Relaxed crystal structures

HfFeH3 (Cmcm), relaxed in r2SCAN:
{"group": "Cmcm", "cell": {"a": 3.486, "b": 10.334, "c": 4.308}, "sites": [["Hf", "4c", 0, 0.1254, 0.25], ["Fe", "4c", 0, 0.417, 0.25], ["H", "4c", 0, 0.9175, 0.25], ["H", "8f", 0, 0.3087, 0.5081]]}

HfFeB3 (Cmcm), relaxed in r2SCAN:
{"group": "Cmcm", "cell": {"a": 3.357, "b": 18.103, "c": 3.071}, "sites": [["Hf", "4c", 0, 0.4239, 0.25], ["Fe", "4c", 0, 0.7057, 0.25], ["B", "4c", 0, 0.025, 0.25], ["B", "4c", 0, 0.1282, 0.25], ["B", "4c", 0, 0.8208, 0.25]]}

MoFeB3 (Cmcm), relaxed in r2SCAN:
{"group": "Cmcm", "cell": {"a": 3.096, "b": 17.964, "c": 3.031}, "sites": [["Mo", "4c", 0, 0.4258, 0.25], ["Fe", "4c", 0, 0.7042, 0.25], ["B", "4c", 0, 0.0253, 0.25], ["B", "4c", 0, 0.1271, 0.25], ["B", "4c", 0, 0.8189, 0.25]]}

CrFeB3 (Cmcm), relaxed in r2SCAN:
{"group": "Cmcm", "cell": {"a": 3.018, "b": 17.555, "c": 2.958}, "sites": [["Cr", "4c", 0, 0.4282, 0.25], ["Fe", "4c", 0, 0.7034, 0.25], ["B", "4c", 0, 0.0247, 0.25], ["B", "4c", 0, 0.1214, 0.25], ["B", "4c", 0, 0.8235, 0.25]]}
